Relaxed surfaces of PaVSiO7 (P213)

Miller indices refer to the conventional cell with roughly a = 8.9 Å. A slab's termination, or an adsorbate's site, needn't be the most stable one. Unless it was free, the lattice is the bulk crystal's, which may come from another functional.

A (100) slab with H added as an adsorbate (1 H, 28 O, 4 Pa, 4 Si and 4 V atoms, net moment 1 μB), relaxed in r2SCAN with the first 12 atoms held:
41
Lattice="9.0293 0 0 0 9.0293 0 0 0 25.2186" pbc="T T F"
O 3.766 0.533 6.616
O 0.705 5.173 6.651
Si 3.547 0.961 8.067
V 1.001 5.518 8.154
O 0.594 7.224 8.412
O 4.014 2.53 8.477
O 2.729 5.201 8.482
O 1.995 0.824 8.695
Pa 4.559 4.386 9.096
O 4.464 0.046 9.174
Pa 0.156 0.088 9.235
O 9.016 4.503 9.18
O 6.522 3.74 9.428
O 7.131 8.422 9.431
O 5.215 6.427 9.587
O 8.477 1.99 9.792
Si 8.021 3.531 9.997
V 5.55 8.057 9.952
O 3.918 4.054 11.103
O 0.718 8.502 11.177
O 8.085 3.95 11.563
O 5.398 8.336 11.646
V 3.528 3.604 12.748
Si 0.957 8.105 12.727
O 0.531 6.554 12.99
O 3.852 1.88 13.075
O 1.821 3.893 13.106
O 2.522 8.312 13.151
Pa 8.863 4.594 13.395
Pa 4.506 8.963 13.496
O 0.03 0.048 13.65
O 4.599 4.575 13.78
O 6.31 0.78 14.221
O 7.08 5.431 14.174
O 8.425 2.763 14.4
O 5.032 7.133 14.391
V 8.008 1.066 14.636
Si 5.523 5.591 14.629
O 8.214 0.71 16.163
O 5.32 5.177 16.19
H 5.767 5.701 16.856

A (100) slab (28 O, 4 Pa, 4 Si and 4 V atoms), relaxed in r2SCAN with the first 12 atoms held:
40
Lattice="9.0293 0 0 0 9.0293 0 0 0 25.2186" pbc="T T F"
O 3.766 0.533 6.616
O 0.705 5.173 6.651
Si 3.547 0.961 8.067
V 1.001 5.518 8.154
O 0.594 7.224 8.412
O 4.014 2.53 8.477
O 2.729 5.201 8.482
O 1.995 0.824 8.695
Pa 4.559 4.386 9.096
O 4.464 0.046 9.174
Pa 0.156 0.088 9.235
O 9.016 4.503 9.18
O 6.511 3.771 9.524
O 7.123 8.392 9.482
O 5.161 6.411 9.653
O 8.455 1.991 9.771
Si 8.04 3.537 10.03
V 5.529 8.059 9.99
O 3.775 3.932 11.069
O 0.734 8.501 11.161
O 8.19 3.938 11.588
O 5.357 8.393 11.66
V 3.515 3.609 12.734
Si 0.96 8.131 12.725
O 0.533 6.584 13.008
O 3.9 1.957 13.075
O 1.885 3.932 13.149
O 2.524 8.363 13.144
Pa 8.823 4.646 13.46
O 0.024 0.098 13.606
O 4.544 4.635 13.594
Pa 4.509 8.938 13.578
O 7.003 5.417 13.99
O 6.308 0.743 14.254
O 4.998 7.102 14.302
O 8.403 2.8 14.385
V 8.015 1.089 14.635
Si 5.487 5.543 14.694
O 8.282 0.733 16.139
O 5.325 5.074 16.137
